Relaxed surfaces of Sn2KLi (I41/acd)

Miller indices refer to the conventional cell with roughly a = 9.5 Å, c = 25.2 Å. A slab's termination, or an adsorbate's site, needn't be the most stable one. Unless it was free, the lattice is the bulk crystal's, which may come from another functional.

A (112) slab (16 K, 16 Li and 32 Sn atoms), relaxed in r2SCAN+rVV10 with the first 24 atoms held:
64
Lattice="13.4345 0 0 0 14.2605 0 0 0 26.7828" pbc="T T F"
Sn 9 0.419 11.414
K 12.723 5.213 11.371
Sn 4.434 7.549 11.414
K 0.712 12.343 11.371
Li 11.755 1.46 11.723
Li 1.679 8.59 11.723
Sn 7.068 2.637 11.776
Sn 6.367 9.767 11.776
Sn 1.076 2.295 12.416
Sn 12.359 9.426 12.416
K 4.07 4.302 13.077
K 9.364 11.432 13.077
Li 2.79 0.401 13.705
Li 7.286 0.401 13.705
Li 6.149 7.531 13.705
Li 10.644 7.531 13.705
K 9.364 3.631 14.333
K 4.07 10.761 14.333
Sn 12.359 5.637 14.995
Sn 1.076 12.767 14.995
Sn 6.367 5.295 15.634
Sn 7.068 12.426 15.634
Li 1.679 6.473 15.688
Li 11.755 13.603 15.688
Li 2.497 1.5 8.079
Li 10.938 8.63 8.079
K 2.827 6.473 8.441
K 10.607 13.603 8.441
Li 11.238 2.677 8.875
Li 2.196 9.808 8.875
Sn 8.006 1.872 8.969
Sn 5.428 9.002 8.969
Sn 0.251 1.308 9.669
Li 5.101 2.505 9.733
Sn 13.184 8.438 9.669
Li 8.334 9.636 9.733
Sn 2.193 3.54 9.984
Sn 11.241 10.67 9.984
K 7.42 5.941 10.146
K 6.014 13.071 10.146
Sn 2.963 0.737 10.721
Sn 10.472 7.867 10.721
Sn 9.691 3.307 10.949
Sn 3.743 10.437 10.949
Sn 8.961 0.404 15.944
Sn 4.473 7.534 15.944
Sn 3.014 0.124 16.549
K 0.732 2.893 16.53
Sn 10.42 7.254 16.549
K 12.703 10.023 16.53
Sn 3.697 4.758 16.665
Sn 9.737 11.888 16.665
K 5.973 2.094 17.395
Sn 11.108 4.498 17.42
K 7.461 9.224 17.395
Sn 2.326 11.629 17.42
Li 8.39 5.546 17.596
Li 5.044 12.677 17.596
Sn 13.011 6.633 17.733
Sn 0.423 13.763 17.733
Sn 5.589 6.182 18.346
Sn 7.845 13.312 18.346
K 10.817 1.059 18.881
K 2.617 8.189 18.881

A (102) slab (24 K, 24 Li and 48 Sn atoms), relaxed in r2SCAN+rVV10 with the first 32 atoms held:
96
Lattice="9.4996 0 0 0 31.5267 0 0 0 26.6039" pbc="T T F"
Sn 1.862 4.641 11.57
Sn 2.888 20.405 11.57
Li 8.714 5.624 12.034
Li 5.535 13.506 12.034
Li 5.535 21.388 12.034
Li 8.714 29.269 12.034
K 0 1.55 12.21
K 4.75 17.314 12.21
Sn 1.008 12.008 12.252
Sn 3.741 27.772 12.252
Sn 2.888 14.221 12.852
Sn 1.862 29.984 12.852
Sn 3.741 11.39 13.07
Sn 1.008 27.154 13.07
K 1.368 8.607 13.302
K 6.118 8.607 13.302
K 3.382 24.371 13.302
K 8.131 24.371 13.302
Sn 3.741 5.824 13.534
Sn 1.008 21.588 13.534
Sn 2.888 2.994 13.751
Sn 1.862 18.758 13.751
Sn 1.008 5.206 14.352
K 0 15.665 14.394
Sn 3.741 20.97 14.352
K 4.75 31.428 14.394
Li 5.535 3.709 14.57
Li 8.714 11.59 14.57
Li 8.714 19.472 14.57
Li 5.535 27.354 14.57
Sn 1.862 12.573 15.033
Sn 2.888 28.337 15.033
K 7.455 3.648 7.027
K 6.794 19.412 7.027
Sn 8.099 7.356 7.758
Sn 6.15 23.119 7.758
Sn 8.545 15.176 8.497
Sn 5.704 30.939 8.497
Sn 8.186 0.864 9.029
K 8.429 11.09 9.043
Sn 6.063 16.628 9.029
K 5.82 26.853 9.043
Sn 6.18 13.669 9.157
Sn 8.069 29.433 9.157
Sn 5.871 8.299 9.331
Sn 8.379 24.062 9.331
Li 0.363 5.923 9.435
Li 4.386 21.687 9.435
K 3.713 11.026 9.579
K 1.037 26.789 9.579
Sn 6.903 5.619 9.88
Sn 7.347 21.382 9.88
Li 3.875 14.949 10.004
Li 0.875 30.713 10.004
K 5.09 2.612 10.74
Sn 8.453 8.043 10.676
K 9.16 18.375 10.74
Sn 5.796 23.807 10.676
Li 4.275 6.343 10.762
Li 0.475 22.106 10.762
Li 0.491 14.384 10.902
Li 4.259 30.147 10.902
Sn 7.439 15.355 11.299
Sn 6.811 31.118 11.299
Sn 7.439 1.86 15.305
Sn 6.811 17.623 15.305
Li 0.491 2.831 15.702
Li 4.259 18.595 15.702
Li 4.275 10.872 15.842
Li 0.475 26.635 15.842
Sn 8.453 9.171 15.927
K 5.09 14.603 15.864
Sn 5.796 24.935 15.927
K 9.16 30.366 15.864
Li 3.875 2.265 16.6
Li 0.875 18.029 16.6
Sn 6.903 11.596 16.724
Sn 7.347 27.359 16.724
K 3.713 6.189 17.025
K 1.037 21.952 17.025
Li 0.363 11.291 17.169
Li 4.386 27.055 17.169
Sn 5.871 8.916 17.273
Sn 8.379 24.679 17.273
Sn 6.18 3.545 17.446
Sn 8.069 19.309 17.446
Sn 6.063 0.587 17.575
K 8.429 6.125 17.561
Sn 8.186 16.35 17.575
K 5.82 21.888 17.561
Sn 8.545 2.039 18.107
Sn 5.704 17.802 18.107
Sn 8.099 9.859 18.845
Sn 6.15 25.622 18.845
K 7.455 13.567 19.577
K 6.794 29.33 19.577

A (001) slab (8 K, 8 Li and 16 Sn atoms), relaxed in r2SCAN+rVV10 with the first 12 atoms held:
32
Lattice="9.4996 0 0 0 9.4996 0 0 0 28.1394" pbc="T T F"
Sn 5.263 1.008 11.989
Sn 4.237 3.741 11.989
Sn 8.987 5.758 11.989
Sn 0.513 8.491 11.989
K 2.375 1.368 14.07
K 7.125 3.382 14.07
K 2.375 6.118 14.07
K 7.125 8.131 14.07
Sn 8.987 1.008 16.151
Sn 0.513 3.741 16.151
Sn 5.263 5.758 16.151
Sn 4.237 8.491 16.151
K 8.975 4.179 8.488
K 5.274 8.929 8.488
Sn 5.93 2.838 9.727
Sn 8.32 7.587 9.727
Sn 3.208 1.911 9.918
Sn 1.542 6.661 9.918
Li 7.858 0.71 10.86
Li 6.392 5.46 10.86
Li 1.661 4.073 11.143
Li 3.089 8.823 11.143
Li 3.089 4.073 16.997
Li 1.661 8.823 16.997
Li 6.392 0.71 17.279
Li 7.858 5.46 17.279
Sn 1.542 1.911 18.221
Sn 3.208 6.661 18.221
Sn 8.32 2.838 18.412
Sn 5.93 7.587 18.412
K 5.274 4.179 19.651
K 8.975 8.929 19.651

A (112) slab (16 K, 16 Li and 32 Sn atoms), relaxed in r2SCAN+rVV10 with the first 20 atoms held:
64
Lattice="13.4345 0 0 0 14.2605 0 0 0 27.4107" pbc="T T F"
Li 11.755 1.46 11.723
Li 1.679 8.59 11.723
Sn 7.068 2.637 11.776
Sn 6.367 9.767 11.776
Sn 1.076 2.295 12.416
Sn 12.359 9.426 12.416
K 4.07 4.302 13.077
K 9.364 11.432 13.077
Li 2.79 0.401 13.705
Li 7.286 0.401 13.705
Li 6.149 7.531 13.705
Li 10.644 7.531 13.705
K 9.364 3.631 14.333
K 4.07 10.761 14.333
Sn 12.359 5.637 14.995
Sn 1.076 12.767 14.995
Sn 6.367 5.295 15.634
Sn 7.068 12.426 15.634
Li 1.679 6.473 15.688
Li 11.755 13.603 15.688
Li 10.966 8.732 8.107
K 10.828 0.077 8.433
K 2.785 6.357 8.495
Li 2.171 9.888 8.925
Sn 7.789 1.842 8.995
Sn 5.386 9.101 8.998
Sn 0.442 1.238 9.666
Sn 13.177 8.458 9.713
Li 5.021 2.406 9.826
Li 8.348 9.749 9.778
Sn 2.289 3.401 10.01
Sn 11.275 10.771 10.012
K 5.968 13.109 9.97
K 7.393 5.845 10.136
Sn 9.726 3.195 10.693
Sn 10.465 7.916 10.741
Sn 3.028 0.668 10.845
Sn 3.733 10.548 11.004
K 12.705 5.08 11.317
Sn 8.935 0.41 11.358
Sn 4.401 7.634 11.375
K 0.634 12.48 11.451
Sn 9.034 0.299 16.036
K 12.801 9.713 15.96
K 0.73 2.852 16.093
Sn 4.499 7.522 16.052
Sn 9.701 11.645 16.407
Sn 10.407 7.265 16.566
Sn 2.969 0.016 16.67
Sn 3.708 4.737 16.718
K 6.042 2.088 17.274
Sn 11.145 4.532 17.401
K 7.467 9.083 17.44
Sn 2.159 11.422 17.399
Li 8.413 5.527 17.585
Li 5.087 12.444 17.633
Sn 12.992 6.694 17.745
Sn 0.258 13.734 17.698
Sn 5.646 6.09 18.415
Sn 8.048 13.092 18.412
Li 11.264 12.305 18.486
K 10.649 1.575 18.915
K 2.607 7.855 18.978
Li 2.468 13.461 19.304

A (213) slab (24 K, 24 Li and 48 Sn atoms), relaxed in r2SCAN+rVV10 with the first 40 atoms held:
96
Lattice="14.2605 0 0 3.1641 21.0048 0 0 0 28.0211" pbc="T T F"
Sn 3.547 10.052 11.775
Sn 10.336 8.504 11.987
Sn 15.59 12.008 11.973
Sn 2.637 4.981 12.061
Sn 15.021 9.158 12.245
Sn 8.459 12.681 12.17
Sn 9.767 5.653 12.259
Sn 7.549 7.61 12.456
K 11.432 2.411 12.661
Li 7.531 1.005 12.903
Sn 15.931 17.938 13.049
Sn 10.678 14.433 13.063
Li 8.59 10.166 13.529
K 12.343 11.193 13.465
Li 9.637 17.163 13.544
Sn 8.801 20.001 13.656
K 3.631 2.057 13.866
Li 14.662 4.227 13.85
K 5.213 12.559 13.866
Sn 7.891 14.93 13.942
Sn 3.206 15.62 14.079
Li 7.531 5.318 14.171
K 4.302 7.489 14.155
K 5.884 17.992 14.155
Sn 2.295 10.549 14.365
Li 15.72 13.388 14.477
Li 16.767 20.385 14.492
K 13.014 19.358 14.556
Sn 9.426 12.613 14.972
Sn 14.679 16.118 14.958
Li 14.662 8.541 15.118
K 10.761 7.135 15.36
Sn 0.383 1.936 15.565
Sn 7.172 0.388 15.776
Sn 12.426 3.892 15.762
Sn 16.898 17.87 15.851
Sn 11.857 1.042 16.035
Sn 5.295 4.565 15.96
Sn 9.767 18.542 16.048
Sn 7.549 20.498 16.246
Sn 6.058 18.004 7.754
K 14.72 19.169 7.865
K 13.854 2.279 8.017
Sn 4.045 20.005 8.306
K 4.629 0.051 8.434
Sn 11.478 20.462 8.601
Sn 3.507 17.148 8.827
Sn 10.465 1.406 8.998
Sn 1.513 5.069 9.284
Li 11.168 8.141 9.279
Li 9.566 4.075 9.764
Sn 8.706 7.074 9.836
Sn 3.114 2.804 10.166
K 6.583 10.173 10.165
Sn 7.851 1.818 10.268
K 7.431 15.758 10.289
K 5.878 4.856 10.406
Sn 5.474 18.71 10.597
Li 1.615 0.488 10.716
Li 2.413 7.487 10.701
Li 16.879 19.252 10.715
Li 10.224 11.106 10.931
Li 10.193 19.942 11.119
Sn 12.951 20.655 11.231
Sn 14.703 3.146 11.299
K 13.266 6.298 11.533
K 14.085 15.259 11.481
Li 3.724 16.606 11.508
K 8.927 3.247 16.488
Li 7.373 13.945 16.513
K 11.272 15.291 16.54
Sn 7.49 6.399 16.722
Sn 12.405 9.896 16.79
Li 15.164 10.609 16.902
Li 15.133 19.445 17.09
Li 5.519 2.058 17.32
Li 6.318 9.058 17.305
Li 8.477 11.298 17.306
Sn 5.622 11.84 17.424
K 2.054 4.69 17.615
K 3.665 14.792 17.732
Sn 14.342 7.728 17.753
Sn 4.818 6.742 17.855
K 4.513 20.377 17.856
Sn 13.487 2.472 18.185
Li 12.627 5.471 18.257
Li 11.024 1.404 18.742
Sn 6.42 4.477 18.737
Sn 11.728 8.14 19.023
Sn 7.59 13.403 19.194
Sn 13.879 10.089 19.42
K 3.303 9.495 19.587
Sn 7.052 10.546 19.715
K 8.339 7.267 20.004
K 10.637 11.382 20.156
Sn 5.039 12.547 20.267

A (213) slab (40 K, 40 Li and 80 Sn atoms), relaxed in r2SCAN+rVV10 with the first 40 atoms held:
160
Lattice="14.2605 0 0 3.1641 21.0048 0 0 0 35.6007" pbc="T T F"
Sn 0.383 1.936 15.565
Sn 7.172 0.388 15.776
Sn 12.426 3.892 15.762
Sn 16.898 17.87 15.851
Sn 11.857 1.042 16.035
Sn 5.295 4.565 15.96
Sn 9.767 18.542 16.048
Sn 7.549 20.498 16.246
K 11.432 15.3 16.451
Li 7.531 13.894 16.693
Sn 12.767 9.822 16.839
Sn 7.514 6.317 16.853
Li 5.426 2.05 17.319
K 9.179 3.077 17.255
Li 6.473 9.047 17.334
Sn 5.637 11.885 17.446
Li 14.662 17.116 17.64
K 2.049 4.443 17.656
Sn 4.727 6.814 17.732
K 3.631 14.945 17.656
Sn 14.302 7.504 17.869
K 2.719 9.876 17.945
K 4.302 20.378 17.945
Li 7.531 18.207 17.961
Sn 13.392 2.433 18.155
Li 12.556 5.272 18.267
K 9.85 11.242 18.346
Li 13.603 12.269 18.281
Sn 11.515 8.002 18.748
Sn 6.262 4.497 18.762
Li 11.498 0.425 18.908
K 10.761 20.024 19.149
Sn 14.644 14.825 19.355
Sn 13.733 9.754 19.641
Sn 7.172 13.276 19.566
Sn 12.426 16.781 19.552
Sn 5.295 17.454 19.75
Sn 6.603 10.426 19.838
Sn 11.857 13.931 19.824
Sn 4.385 12.383 20.036
Sn 6.69 18.546 7.794
K 4.564 0.883 7.984
K 13.458 2.264 8.112
Sn 4.244 19.963 8.446
Sn 11.194 20.455 8.526
Sn 10.114 1.39 9.093
K 14.925 19.236 9.06
Sn 4.675 17.202 9.317
Sn 2.414 3.569 9.451
Sn 14.52 5.482 9.681
Sn 8.759 6.992 9.712
Li 9.243 4.017 9.848
Li 11.645 6.358 9.927
K 6.615 10.062 10.042
K 7.953 16.075 10.224
Sn 7.445 1.788 10.271
Li 1.682 0.88 10.419
K 5.672 5.005 10.36
Li 1.788 7.749 10.689
Sn 6.311 19.424 10.654
Li 9.312 20.124 10.762
Li 3.601 19.027 11.183
Sn 12.393 20.586 11.258
Sn 14.521 3.11 11.434
Li 3.574 15.897 11.437
K 13.836 15.263 11.543
Sn 3.347 10.075 11.6
Sn 10.313 8.492 11.712
Li 10.662 11.408 11.725
Sn 2.285 5.188 11.902
Sn 15.884 12.344 11.904
Sn 8.19 12.792 11.968
Sn 9.794 5.642 12.23
Sn 14.714 9.71 12.245
Sn 7.565 7.525 12.344
K 11.276 2.286 12.554
Sn 10.6 14.343 12.69
K 13.278 6.539 12.893
Li 7.559 1.011 13.01
Sn 16.046 17.815 12.995
Li 8.489 10.136 13.309
K 3.607 1.967 13.413
Li 9.75 17.172 13.529
Sn 8.814 20.002 13.674
K 5.235 12.504 13.817
Sn 7.945 14.952 13.884
Li 0.693 4.074 14.004
K 4.213 7.505 14.02
K 5.922 18.053 14
Li 7.539 5.293 14.157
Sn 3.406 15.653 14.231
Sn 2.377 10.677 14.313
K 13.073 12.086 14.267
Li 16.124 13.434 14.502
K 13.059 19.329 14.548
Li 16.766 20.388 14.453
Sn 9.42 12.539 14.716
Sn 14.791 16.02 14.933
Li 14.775 8.859 15.17
K 10.52 7.342 15.378
K 8.508 6.976 20.223
Li 4.254 5.46 20.431
Sn 7.401 19.303 20.668
Sn 9.609 1.78 20.885
Li 2.905 0.884 21.098
Li 5.427 14.935 21.147
K 9.133 15.994 21.053
K 5.956 2.232 21.333
Sn 2.391 3.642 21.288
Li 11.49 9.026 21.444
Sn 4.526 19.67 21.37
K 14.816 6.814 21.581
Li 4.075 10.245 21.597
K 16.27 17.27 21.6
Sn 14.248 20.372 21.717
K 13.793 1.815 21.784
Sn 13.379 15.322 21.927
Li 12.443 18.151 22.072
K 15.421 12.352 22.187
Li 10.54 4.183 22.291
Li 11.47 13.307 22.591
Sn 6.146 17.508 22.605
K 5.751 7.78 22.708
Sn 11.593 20.981 22.91
K 7.753 12.032 23.047
Sn 11.464 6.794 23.257
Sn 4.315 4.609 23.355
Sn 9.235 8.677 23.371
Sn 10.838 1.527 23.632
Sn 3.145 1.975 23.697
Sn 2.484 9.131 23.699
Li 8.367 2.91 23.875
Sn 8.716 5.827 23.889
Sn 1.422 4.244 24
K 8.357 20.06 24.057
Sn 4.508 11.208 24.167
Li 4.358 19.427 24.163
Sn 9.8 14.737 24.343
Li 4.331 16.297 24.418
Li 12.881 15.2 24.839
Li 2.98 6.57 24.912
Sn 15.881 15.899 24.947
K 13.357 9.313 25.241
Li 3.086 13.438 25.181
Sn 11.584 12.53 25.329
K 14.24 19.249 25.377
K 12.414 4.256 25.559
Li 7.384 7.961 25.673
Li 9.786 10.302 25.752
Sn 10.27 7.327 25.889
Sn 4.509 8.837 25.92
Sn 2.354 10.749 26.15
Sn 3.258 18.122 26.284
Sn 8.915 12.929 26.508
K 7.268 16.087 26.541
Sn 10.999 14.869 27.075
Sn 3.688 15.361 27.154
K 5.571 12.055 27.489
K 14.465 13.435 27.617
Sn 15.503 16.777 27.807

A (215) slab (32 K, 32 Li and 64 Sn atoms), relaxed in r2SCAN+rVV10 with the first 72 atoms held:
128
Lattice="19.592 0 0 -8.0768 17.8497 0 0 0 32.0374" pbc="T T F"
Li 14.313 8.471 12.098
Sn 3.32 4.187 12.189
K 1.571 11.818 12.305
Sn 7.636 16.478 12.486
Sn -0.727 14.454 13.059
K 13.415 1.265 13.24
Li 0.673 4.612 13.447
Sn 11.666 8.896 13.357
Sn 8.701 4.68 13.601
Sn 11.64 4.329 13.748
K -1.884 8.991 13.928
Sn 7.842 13.89 13.917
Li 17.191 0.703 13.996
Sn 9.901 1.996 13.981
Li 5.288 12.602 13.984
Sn 5.4 15.557 14.121
Sn 4.877 9.675 14.162
K 2.643 1.359 14.272
K 8.4 10.284 14.272
Li -2.214 16.586 14.258
K 5.434 6.07 14.519
Li 2.214 8.693 14.533
K 11.192 14.995 14.519
Sn -4.877 15.604 14.629
Sn 14.192 9.721 14.67
Sn -1.824 5.432 14.81
Li 10.478 6.726 14.795
Li -5.288 12.677 14.808
Sn 11.75 11.388 14.874
K 1.884 16.287 14.863
Sn 16.028 3.099 15.043
Sn -0.624 2.749 15.19
Li 7.404 2.817 15.345
Sn 7.926 16.383 15.435
K 14.254 6.164 15.551
Sn 0.727 10.824 15.732
Sn 11.956 8.8 16.305
K -1.571 13.46 16.486
Sn 4.757 3.241 16.603
Li 5.279 16.807 16.693
Sn -6.285 16.875 16.847
Sn -3.345 16.525 16.994
K 10.799 3.337 17.174
Li -1.621 6.947 17.23
Sn 0.933 8.236 17.163
Li 2.205 12.899 17.242
Sn -5.085 14.192 17.227
Sn 17.56 4.02 17.408
Sn -1.509 9.903 17.367
K 1.491 4.629 17.518
Li 10.469 10.931 17.504
K 7.249 13.554 17.518
K 18.117 0.416 17.765
Li 14.897 3.039 17.779
K 4.282 9.341 17.765
Sn 7.283 4.067 17.916
Sn 7.806 9.95 17.875
Li 3.569 1.072 18.041
Sn 4.841 5.734 18.12
Li 7.395 7.023 18.054
K 14.567 10.633 18.109
Sn 2.782 17.628 18.056
Sn 1.042 15.295 18.289
Sn 3.982 14.944 18.436
Li 12.01 15.012 18.591
Sn 1.016 10.729 18.681
K 7.345 0.51 18.797
Sn 13.41 5.17 18.979
Sn 5.047 3.146 19.551
K 11.112 7.806 19.732
Sn 9.363 15.437 19.849
Li -1.63 11.153 19.939
K -1.371 12.092 7.88
Sn -2.087 8.739 8.189
Li 1.7 2.237 8.486
Li 14.922 8.074 8.748
Sn 3.412 4.243 9.267
K 0.876 6.967 9.692
Sn -3.84 10.316 10.144
Sn -1.077 14.715 10.09
Li 4.676 6.386 10.721
Sn -0.992 9.794 10.676
Sn 3.148 1.648 10.769
Sn 0.864 3.549 10.771
Sn -2.813 7.536 10.813
K 4.787 14.745 10.764
K 9.584 6.998 11.144
K -4.224 15.994 11.052
K 6.585 2.725 11.16
Sn 1.439 15.402 11.331
Sn 10.216 3.416 11.382
Sn 4.901 11.115 11.495
Li -2.153 12.365 11.482
Li 9.633 0.495 11.565
K 17.021 4.15 11.575
Li 7.409 12.179 11.708
Sn -0.956 17.089 11.722
Sn 3.419 8.693 11.772
Sn 6.394 8.608 11.869
Li 5.43 7.958 20.179
Sn 6.309 10.947 20.227
Sn 9.283 11.001 20.229
Sn 13.698 2.535 20.289
Li 11.132 1.236 20.404
K -4.373 15.495 20.408
Li 3.546 5.198 20.565
Li 14.964 7.386 20.56
Sn 7.968 8.518 20.598
Sn 2.447 16.213 20.682
K 6.092 16.804 20.737
Sn 11.276 4.266 20.755
K 17.04 3.557 20.905
K 3.075 12.635 20.876
Sn -4.107 12.105 21.237
Sn 17.556 0.106 21.307
K 7.876 4.99 21.252
Li 7.962 13.244 21.339
Sn 11.79 16.079 21.312
Sn 13.693 9.844 21.413
Sn 13.924 5.036 21.874
Sn -3.036 9.371 21.997
K 11.789 12.678 22.362
Li 12.583 2.835 22.806
Sn 9.232 15.354 22.788
Li -2.254 11.68 23.305
Li 10.917 17.35 23.596
Sn -4.828 10.956 23.895
K 14.13 7.619 24.197

A (116) slab (24 K, 24 Li and 48 Sn atoms), relaxed in r2SCAN+rVV10 with the first 38 atoms held:
96
Lattice="13.4345 0 0 0 23.7557 0 0 0 26.0584" pbc="T T F"
Sn 5.642 0.158 11.164
Sn 1.076 12.036 11.164
Li 2.79 9.751 11.337
Li 7.286 9.751 11.337
Li 3.927 21.629 11.337
Li 12.866 21.629 11.337
Sn 1.076 7.466 11.51
Sn 5.642 19.344 11.51
K 7.429 3.208 11.714
K 12.723 15.086 11.714
Sn 7.068 6.851 11.893
Sn 13.084 18.729 11.893
Sn 9.725 5.827 12.533
Li 11.755 7.844 12.527
Sn 10.426 17.704 12.533
Li 8.397 19.722 12.527
K 2.647 1.567 12.739
K 4.07 13.445 12.739
Sn 2.283 5.211 12.917
Sn 4.434 17.089 12.917
Sn 9 8.592 13.314
Sn 11.151 20.47 13.314
K 10.788 0.359 13.492
K 9.364 12.237 13.492
Li 5.038 5.96 13.704
Sn 3.008 7.977 13.698
Li 1.679 17.838 13.704
Sn 3.709 19.855 13.698
Sn 0.35 6.953 14.337
Sn 6.367 18.831 14.337
K 0.712 10.596 14.517
K 6.005 22.473 14.517
Sn 7.793 6.338 14.721
Sn 12.359 18.216 14.721
Li 0.569 4.053 14.894
Li 9.507 4.053 14.894
Li 6.149 15.931 14.894
Li 10.644 15.931 14.894
Li 4.327 1.403 6.965
Li 2.39 13.281 6.965
Li 9.369 0.91 7.82
Li 10.783 12.788 7.82
Sn 12.212 1.197 7.856
Sn 7.94 13.075 7.856
Sn 6.586 0.841 8.445
Sn 0.131 12.719 8.445
Li 1.613 0.964 8.796
K 13.185 9.289 8.793
Sn 2.702 11.241 8.803
Li 5.105 12.842 8.796
K 6.966 21.167 8.793
Sn 4.015 23.119 8.803
K 9.255 7.353 9.343
K 10.897 19.23 9.343
Sn 9.231 10.879 9.36
Sn 10.92 22.756 9.36
Sn 4.333 2.293 9.639
Sn 2.384 14.171 9.639
K 4.084 5.933 10.056
K 2.634 17.81 10.056
Sn 10.507 1.883 10.203
Sn 9.644 13.761 10.203
Li 8.461 0.029 10.616
Li 11.69 11.907 10.616
Sn 13.025 0.586 10.674
Sn 7.127 12.464 10.674
K 12.744 4.169 11.44
K 7.407 16.047 11.44
Sn 7.818 1.685 14.896
Sn 12.333 13.563 14.896
Sn 0.349 1.344 15.222
Sn 6.368 13.222 15.222
K 6.504 9.711 15.677
K 0.214 21.589 15.677
Li 5.066 1.684 15.77
Sn 3.831 11.841 15.787
Li 1.652 13.562 15.77
Sn 2.886 23.719 15.787
K 10.841 7.925 16.289
K 9.31 19.802 16.289
Sn 10.894 11.45 16.452
Sn 9.257 23.328 16.452
Sn 2.556 2.807 16.603
Sn 4.162 14.685 16.603
K 2.488 6.318 16.972
K 4.229 18.195 16.972
Li 11.833 1.034 17.257
Sn 9.41 2.401 17.298
Li 8.319 12.912 17.257
Sn 10.742 14.279 17.298
K 6.458 4.193 17.494
K 0.259 16.071 17.494
Sn 6.984 0.793 17.688
Sn 13.168 12.671 17.688
Sn 1.205 0.696 18.056
Sn 5.512 12.574 18.056
